Relaxed structures from a DFT study of these cases:
- (cyclopentadienyl)tris(dimethylamido)hafnium adsorbed on a full inhibitor layer of 2,2,6,6-tetramethyl-3,5-heptanedione (enol) (bound by Hthd → C11H19O2* + ½ H2; 1.3 per nm²) on bare W(110)
- the reaction HfCp(NMe2)3 → C11H22HfN3* + H* (by C-H scission; HfCp(NMe2)3 = (cyclopentadienyl)tris(dimethylamido)hafnium) at a full inhibitor layer of 2,2,6,6-tetramethyl-3,5-heptanedione (enol) (bound by Hthd → C11H19O2* + ½ H2; 1.3 per nm²) on bare W(110)
- the reaction HfCp(NMe2)3 → Hf(C5H5)(NMe2)2* + NMe2* (HfCp(NMe2)3 = (cyclopentadienyl)tris(dimethylamido)hafnium) at a full inhibitor layer of 2,2,6,6-tetramethyl-3,5-heptanedione (enol) (bound by Hthd → C11H19O2* + ½ H2; 1.3 per nm²) on bare W(110)
- the reaction [C11H19O2]* + HfCp(NMe2)3 → NMe2* + [C11H19O2]Hf(C5H5)(NMe2)2* (HfCp(NMe2)3 = (cyclopentadienyl)tris(dimethylamido)hafnium) at a full inhibitor layer of 2,2,6,6-tetramethyl-3,5-heptanedione (enol) (bound by Hthd → C11H19O2* + ½ H2; 1.3 per nm²) on bare W(110)
- (cyclopentadienyl)tris(dimethylamido)hafnium adsorbed on a full inhibitor layer of 2,2,6,6-tetramethyl-3,5-heptanedione (enol) (bound by Hthd → C11H19O2* + ½ H2; 1.3 per nm²), less one molecule per cell, on bare W(110)
- the reaction HfCp(NMe2)3 → C11H22HfN3* + H* (by C-H scission; HfCp(NMe2)3 = (cyclopentadienyl)tris(dimethylamido)hafnium) at a full inhibitor layer of 2,2,6,6-tetramethyl-3,5-heptanedione (enol) (bound by Hthd → C11H19O2* + ½ H2; 1.3 per nm²), less one molecule per cell, on bare W(110)

They can include metastable forms and reference structures, such as a clean host or a free molecule. Learned potentials proposed many of the starting structures, and made any amorphous part.

A slab (C22H42HfN3O2W84), relaxed in r2SCAN+rVV10 with the first 42 atoms held:
154
Lattice="12.9382 0 0 -5.9863 11.47 0 0 0 27.5" pbc="T T F"
W 3.862 0.273 6
W 11.586 0.819 6
W 6.373 1.365 6
W 1.159 1.912 6
W 8.883 2.458 6
W 3.669 3.004 6
W -1.545 3.55 6
W 6.179 4.096 6
W 0.965 4.643 6
W 8.69 5.189 6
W 3.476 5.735 6
W -1.738 6.281 6
W 5.986 6.827 6
W 0.772 7.374 6
W 8.497 7.92 6
W 3.283 8.466 6
W -1.931 9.012 6
W 5.793 9.558 6
W 0.579 10.104 6
W -4.635 10.651 6
W 3.09 11.197 6
W 0 0 8.235
W 7.724 0.546 8.235
W 2.51 1.092 8.235
W 10.235 1.639 8.235
W 5.021 2.185 8.235
W -0.193 2.731 8.235
W 7.531 3.277 8.235
W 2.317 3.823 8.235
W 10.042 4.37 8.235
W 4.828 4.916 8.235
W -0.386 5.462 8.235
W 7.338 6.008 8.235
W 2.124 6.554 8.235
W -3.09 7.101 8.235
W 4.635 7.647 8.235
W -0.579 8.193 8.235
W 7.145 8.739 8.235
W 1.931 9.285 8.235
W -3.283 9.832 8.235
W 4.441 10.378 8.235
W -0.772 10.924 8.235
W 3.868 0.26 10.449
W -1.921 9.011 10.447
W 11.578 0.834 10.479
W 6.39 1.387 10.477
W 1.147 1.903 10.504
W 8.873 2.442 10.491
W 3.662 2.997 10.469
W -1.56 3.537 10.485
W 6.19 4.1 10.459
W 0.96 4.635 10.478
W 8.688 5.174 10.482
W 3.473 5.733 10.465
W -1.735 6.274 10.463
W 5.99 6.833 10.454
W 0.773 7.371 10.465
W 8.513 7.936 10.485
W 3.281 8.464 10.46
W 5.8 9.569 10.47
W 0.59 10.117 10.471
W -4.633 10.67 10.527
W 3.098 11.219 10.486
W 5.005 2.201 12.572
W 2.352 3.892 12.641
W 10.047 4.361 12.604
W 4.839 4.946 12.596
W -0.371 5.455 12.624
W 7.346 6.043 12.593
W 2.117 6.555 12.639
W -3.085 7.096 12.646
W 4.638 7.667 12.608
W -0.586 8.181 12.588
W 1.922 9.241 12.615
W 4.412 10.384 12.579
W -0.777 10.907 12.575
W -0.153 2.747 12.66
W 7.077 8.735 12.665
W -3.249 9.833 12.743
W 6.891 11.45 12.703
W 7.724 0.574 12.791
W 2.609 1.11 12.766
W 10.201 1.633 12.829
W 7.506 3.297 12.796
O 0.668 1.323 14.163
O 7.365 10.023 14.28
C -4.219 9.915 14.742
H -0.519 10.441 14.656
C -3.541 11.226 14.74
C 1.95 1.152 14.817
H 5.338 4.717 14.838
H 9.193 7.159 14.808
H 1.513 9.285 14.777
H 5.227 2.931 14.93
N 7.199 3.715 15.009
H 7.363 5.831 14.97
N 1.354 11.409 14.96
H 5.392 0.741 15.082
N 10.402 1.732 15.112
H 2.867 3.761 15.091
H -0.862 3.052 15.193
H 4.597 11.096 15.219
H 1.103 3.772 15.308
C 5.773 3.801 15.303
H 10.526 3.83 15.34
H 3.028 10.121 15.272
H -2.594 11.178 15.264
C -0.061 11.284 15.265
H 12.1 0.48 15.358
H 8.855 4.98 15.407
H -2.236 7.971 15.358
C 1.948 10.138 15.37
Hf 8.27 1.851 15.478
C 7.775 4.957 15.523
C 11.054 0.515 15.641
C 11.078 2.93 15.627
C -3.258 7.713 15.638
H 6.908 8.003 15.68
C 2.045 3.481 15.773
C -4.08 8.959 15.977
H 4.27 1.831 16.111
C 2.104 1.988 16.095
H -0.238 10.949 16.297
H 5.559 3.903 16.374
H 1.671 9.876 16.4
H -3.219 7.018 16.484
C 7.465 8.532 16.457
H 7.509 5.121 16.577
H 10.997 0.446 16.729
H 11.172 2.914 16.717
H 2.168 4.087 16.676
C 3.435 1.701 16.789
H 0.032 2.005 16.771
H 6.868 9.399 16.753
H -2.33 9.885 16.907
C 0.996 1.644 17.103
H 3.475 0.694 17.203
C -3.358 9.616 17.161
H 0.917 0.566 17.253
H 7.568 7.871 17.322
H -3.877 10.507 17.512
H 3.562 2.407 17.614
H 6.107 0.903 17.735
C 8.336 0.712 17.834
C 7.079 1.369 17.752
C 7.317 2.752 17.804
H 6.565 3.521 17.83
C 9.326 1.704 17.939
C 8.708 2.967 17.883
H 9.205 3.924 17.948
H 2.518 11.118 17.881
H -3.31 8.908 17.992
H 10.379 1.534 18.083
H 1.218 2.108 18.068

A slab (C22H42HfN3O2W84), relaxed in r2SCAN+rVV10 with the first 42 atoms held:
154
Lattice="12.9382 0 0 -5.9863 11.47 0 0 0 27.5" pbc="T T F"
W 3.862 0.273 6
W 11.586 0.819 6
W 6.373 1.365 6
W 1.159 1.912 6
W 8.883 2.458 6
W 3.669 3.004 6
W -1.545 3.55 6
W 6.179 4.096 6
W 0.965 4.643 6
W 8.69 5.189 6
W 3.476 5.735 6
W -1.738 6.281 6
W 5.986 6.827 6
W 0.772 7.374 6
W 8.497 7.92 6
W 3.283 8.466 6
W -1.931 9.012 6
W 5.793 9.558 6
W 0.579 10.104 6
W -4.635 10.651 6
W 3.09 11.197 6
W 0 0 8.235
W 7.724 0.546 8.235
W 2.51 1.092 8.235
W 10.235 1.639 8.235
W 5.021 2.185 8.235
W -0.193 2.731 8.235
W 7.531 3.277 8.235
W 2.317 3.823 8.235
W 10.042 4.37 8.235
W 4.828 4.916 8.235
W -0.386 5.462 8.235
W 7.338 6.008 8.235
W 2.124 6.554 8.235
W -3.09 7.101 8.235
W 4.635 7.647 8.235
W -0.579 8.193 8.235
W 7.145 8.739 8.235
W 1.931 9.285 8.235
W -3.283 9.832 8.235
W 4.441 10.378 8.235
W -0.772 10.924 8.235
W 3.864 0.256 10.447
W -1.921 9.014 10.448
W 11.578 0.834 10.479
W 6.388 1.385 10.473
W 1.147 1.908 10.507
W 8.873 2.438 10.493
W 3.661 3 10.466
W -1.564 3.539 10.479
W 6.19 4.101 10.46
W 0.962 4.637 10.475
W 8.685 5.171 10.481
W 3.476 5.733 10.466
W -1.738 6.277 10.46
W 5.994 6.836 10.457
W 0.774 7.372 10.464
W 8.511 7.941 10.489
W 3.284 8.462 10.457
W 5.805 9.57 10.477
W 0.59 10.114 10.468
W -4.633 10.67 10.534
W 3.1 11.215 10.484
W 5.013 2.203 12.567
W -0.162 2.754 12.647
W 10.048 4.367 12.593
W 4.845 4.945 12.589
W -0.37 5.463 12.618
W 7.36 6.038 12.601
W 2.119 6.556 12.635
W -3.073 7.094 12.622
W 4.645 7.668 12.608
W -0.595 8.178 12.6
W 1.919 9.235 12.609
W 4.416 10.387 12.582
W -0.778 10.901 12.567
W 2.616 1.12 12.737
W 2.361 3.895 12.662
W 7.089 8.744 12.682
W 6.878 11.46 12.723
W 7.731 0.569 12.783
W 10.196 1.621 12.835
W 7.497 3.279 12.804
W -3.25 9.825 12.785
O 0.597 1.385 14.173
O 7.369 10.056 14.306
H -0.524 10.408 14.615
H 1.55 9.241 14.735
C -3.568 11.352 14.734
C 1.894 1.258 14.785
C -4.21 10.021 14.775
H 3.145 3.732 14.873
H 7.28 5.766 14.886
N 1.36 11.368 14.92
H 5.412 0.715 15.032
N 7.231 3.665 15.031
H 1.365 3.972 15.009
H 5.335 4.602 14.968
N 10.4 1.887 15.116
H 5.281 2.831 15.097
H -0.965 3.334 15.094
H 10.369 4.001 15.101
H 8.926 7.28 15.248
H 3.066 10.125 15.171
C -0.056 11.249 15.22
H 8.834 5.036 15.35
C 1.988 10.11 15.309
H -2.622 11.323 15.259
H 12.11 0.648 15.394
C 5.825 3.717 15.425
Hf 8.274 1.793 15.482
C 10.97 3.179 15.507
C 2.266 3.628 15.535
C 7.761 4.949 15.471
H 7.286 7.827 15.623
H 4.589 11.323 15.676
C 11.116 0.792 15.803
H -2.005 8.741 15.757
C 2.112 2.182 15.999
C 8.322 7.84 15.97
H 4.221 1.656 16.143
C -4.088 9.252 16.106
H -0.252 10.92 16.247
H 1.76 9.833 16.347
H 2.421 4.324 16.366
H 5.716 3.831 16.513
H 7.485 5.166 16.51
H 0.061 2.609 16.581
H 11.019 3.302 16.594
C -2.628 9.156 16.556
C 3.354 1.765 16.784
H 7.008 10.143 16.849
H 11.216 1.004 16.87
H 8.374 7.332 16.938
H -2.225 10.124 16.858
C 0.944 2.144 16.995
C -4.908 9.962 17.192
H 3.201 0.824 17.315
H 0.689 1.13 17.293
H -2.559 8.494 17.423
H 3.575 2.536 17.526
H -4.453 10.913 17.461
C 6.906 1.875 17.725
H 5.849 2.074 17.678
H 0.985 11.131 17.733
C 7.497 0.6 17.754
C 8.888 0.749 17.866
H 1.228 2.703 17.891
C 7.942 2.83 17.867
H 3.617 11.416 17.932
C 9.161 2.135 17.955
H 7.819 3.897 17.953
H 10.128 2.578 18.128
H 7.986 9.348 18.095

A slab (C11H19O2W84), relaxed in r2SCAN+rVV10 with the first 42 atoms held:
116
Lattice="12.9382 0 0 -5.9863 11.47 0 0 0 25" pbc="T T F"
W 3.862 0.273 6
W 11.586 0.819 6
W 6.373 1.365 6
W 1.159 1.912 6
W 8.883 2.458 6
W 3.669 3.004 6
W -1.545 3.55 6
W 6.179 4.096 6
W 0.965 4.643 6
W 8.69 5.189 6
W 3.476 5.735 6
W -1.738 6.281 6
W 5.986 6.827 6
W 0.772 7.374 6
W 8.497 7.92 6
W 3.283 8.466 6
W -1.931 9.012 6
W 5.793 9.558 6
W 0.579 10.104 6
W -4.635 10.651 6
W 3.09 11.197 6
W 0 0 8.235
W 7.724 0.546 8.235
W 2.51 1.092 8.235
W 10.235 1.639 8.235
W 5.021 2.185 8.235
W -0.193 2.731 8.235
W 7.531 3.277 8.235
W 2.317 3.823 8.235
W 10.042 4.37 8.235
W 4.828 4.916 8.235
W -0.386 5.462 8.235
W 7.338 6.008 8.235
W 2.124 6.554 8.235
W -3.09 7.101 8.235
W 4.635 7.647 8.235
W -0.579 8.193 8.235
W 7.145 8.739 8.235
W 1.931 9.285 8.235
W -3.283 9.832 8.235
W 4.441 10.378 8.235
W -0.772 10.924 8.235
W -1.921 9.014 10.449
W 3.872 0.26 10.451
W 11.583 0.831 10.469
W 6.377 1.374 10.465
W 1.152 1.909 10.518
W 8.883 2.462 10.471
W 3.662 3.003 10.479
W -1.547 3.556 10.464
W 6.184 4.103 10.469
W 0.961 4.637 10.485
W 8.692 5.193 10.469
W 3.472 5.731 10.472
W -1.738 6.279 10.475
W 5.988 6.829 10.457
W 0.773 7.373 10.469
W 8.51 7.939 10.491
W 3.28 8.464 10.465
W 5.801 9.562 10.477
W 0.582 10.105 10.469
W -4.634 10.669 10.533
W 3.089 11.195 10.468
W 7.72 0.558 12.642
W 10.211 1.642 12.608
W 5.05 2.192 12.622
W 7.546 3.291 12.64
W 10.051 4.354 12.63
W 4.854 4.931 12.623
W -0.381 5.455 12.624
W 7.349 6.008 12.62
W 2.116 6.574 12.632
W -3.089 7.084 12.632
W 4.629 7.665 12.619
W -0.588 8.203 12.613
W 1.907 9.276 12.639
W 4.385 10.393 12.61
W -0.746 10.925 12.592
W 2.637 1.119 12.728
W -0.187 2.733 12.684
W 2.357 3.887 12.694
W 7.081 8.721 12.661
W 6.843 11.446 12.743
W -3.23 9.834 12.764
O 0.514 1.329 14.207
O 7.396 10.023 14.262
C 1.84 1.226 14.749
C -4.187 9.992 14.744
C -3.578 11.337 14.738
H 3.099 3.76 14.821
H 1.264 3.908 14.846
H 9.018 7.16 15.156
H -2.629 11.342 15.26
C 2.166 3.626 15.414
H 7.359 7.695 15.482
H -1.952 8.666 15.65
C 2.073 2.189 15.921
C 8.387 7.73 15.853
H 4.223 1.83 15.957
C -4.039 9.156 16.031
H 2.239 4.356 16.223
H -0.034 2.463 16.409
C -2.57 9.073 16.456
C 3.376 1.862 16.651
H -2.16 10.042 16.749
H 8.418 7.206 16.811
H 7.048 9.983 16.837
C 0.881 2.115 16.89
C -4.855 9.826 17.146
H 3.319 0.91 17.182
H 0.709 1.1 17.241
H -2.484 8.41 17.319
H 3.58 2.641 17.388
H -4.418 10.789 17.41
H 1.076 2.751 17.757
H 8.085 9.203 18.043

A slab (C22H42HfN3O2W84), relaxed in r2SCAN+rVV10 with the first 42 atoms held:
154
Lattice="12.9382 0 0 -5.9863 11.47 0 0 0 27.5" pbc="T T F"
W 3.862 0.273 6
W 11.586 0.819 6
W 6.373 1.365 6
W 1.159 1.912 6
W 8.883 2.458 6
W 3.669 3.004 6
W -1.545 3.55 6
W 6.179 4.096 6
W 0.965 4.643 6
W 8.69 5.189 6
W 3.476 5.735 6
W -1.738 6.281 6
W 5.986 6.827 6
W 0.772 7.374 6
W 8.497 7.92 6
W 3.283 8.466 6
W -1.931 9.012 6
W 5.793 9.558 6
W 0.579 10.104 6
W -4.635 10.651 6
W 3.09 11.197 6
W 0 0 8.235
W 7.724 0.546 8.235
W 2.51 1.092 8.235
W 10.235 1.639 8.235
W 5.021 2.185 8.235
W -0.193 2.731 8.235
W 7.531 3.277 8.235
W 2.317 3.823 8.235
W 10.042 4.37 8.235
W 4.828 4.916 8.235
W -0.386 5.462 8.235
W 7.338 6.008 8.235
W 2.124 6.554 8.235
W -3.09 7.101 8.235
W 4.635 7.647 8.235
W -0.579 8.193 8.235
W 7.145 8.739 8.235
W 1.931 9.285 8.235
W -3.283 9.832 8.235
W 4.441 10.378 8.235
W -0.772 10.924 8.235
W -1.922 9.007 10.445
W 3.877 0.257 10.453
W 11.577 0.83 10.492
W 6.396 1.396 10.482
W 1.15 1.9 10.505
W 8.879 2.446 10.496
W 3.666 2.996 10.472
W -1.557 3.54 10.479
W 6.189 4.103 10.46
W 0.962 4.631 10.478
W 8.685 5.181 10.476
W 3.47 5.734 10.465
W -1.738 6.273 10.459
W 5.987 6.839 10.455
W 0.771 7.364 10.458
W 8.509 7.937 10.482
W 3.288 8.468 10.458
W 5.802 9.578 10.479
W 0.59 10.121 10.462
W -4.634 10.666 10.528
W 3.099 11.222 10.498
W 5.021 2.184 12.589
W 2.36 3.868 12.642
W 10.051 4.385 12.597
W 4.825 4.944 12.583
W -0.372 5.44 12.636
W 7.336 6.061 12.594
W -3.096 7.09 12.639
W 4.626 7.674 12.601
W -0.581 8.204 12.592
W 1.911 9.236 12.59
W 4.389 10.427 12.646
W -0.76 10.913 12.572
W -0.139 2.747 12.669
W 2.125 6.576 12.657
W 7.07 8.748 12.667
W -3.247 9.823 12.73
W 6.872 11.455 12.718
W 7.72 0.606 12.819
W 2.623 1.095 12.756
W 10.241 1.701 12.82
W 7.515 3.322 12.786
H 0.415 6.747 13.757
O 0.64 1.319 14.201
O 7.363 10.018 14.288
C 2.556 10.412 14.397
H 2.096 9.412 14.675
C -4.219 9.915 14.738
C -3.543 11.224 14.725
C 1.943 1.148 14.796
H -3.741 7.17 14.823
N 7.678 0.016 14.905
H 5.301 2.86 14.944
H 3.025 3.708 14.925
H 5.305 4.653 14.866
H 7.322 5.874 14.907
H 0.01 10.196 14.874
H 3.556 10.385 14.869
N 7.218 3.75 14.99
H 11.746 0.138 15.097
N 10.524 1.902 15.136
H -0.727 3.218 15.196
H 1.266 3.821 15.226
H -2.583 11.172 15.223
C 5.798 3.762 15.313
H 10.661 4.007 15.272
H 8.835 5.061 15.369
H -2.232 7.977 15.368
Hf 8.409 1.972 15.471
C 7.755 5.016 15.476
C 0.478 10.959 15.529
C 11.2 3.115 15.607
H 5.75 0.295 15.672
C 2.218 3.498 15.653
C -3.254 7.723 15.651
H 6.915 8.021 15.719
C 11.102 0.695 15.773
H 4.322 1.569 15.846
C 2.214 2.019 16.029
C -4.069 8.975 15.983
H 10.317 0.011 16.105
H 5.607 3.831 16.39
H 2.417 4.137 16.52
H 7.478 5.203 16.523
H -3.218 7.035 16.503
C 7.479 8.56 16.482
H 0.693 10.483 16.494
C 3.572 1.656 16.629
H 11.685 0.958 16.652
H 11.266 3.135 16.701
H 6.888 9.433 16.769
H 0.23 2.286 16.881
H -2.308 9.913 16.881
C 1.165 1.797 17.129
C -3.336 9.652 17.147
H 3.534 0.716 17.179
H 0.97 0.735 17.287
H 3.884 2.439 17.324
H 7.589 7.914 17.358
H -3.85 10.553 17.48
H 6.135 1.148 17.646
C 7.133 1.552 17.698
C 8.343 0.811 17.776
C 7.461 2.914 17.81
H 6.761 3.731 17.845
H 2.45 11.205 17.768
C 9.395 1.732 17.928
C 8.858 3.036 17.912
H 9.411 3.958 18.013
H -3.285 8.963 17.993
H 10.433 1.485 18.064
H 1.523 2.223 18.07
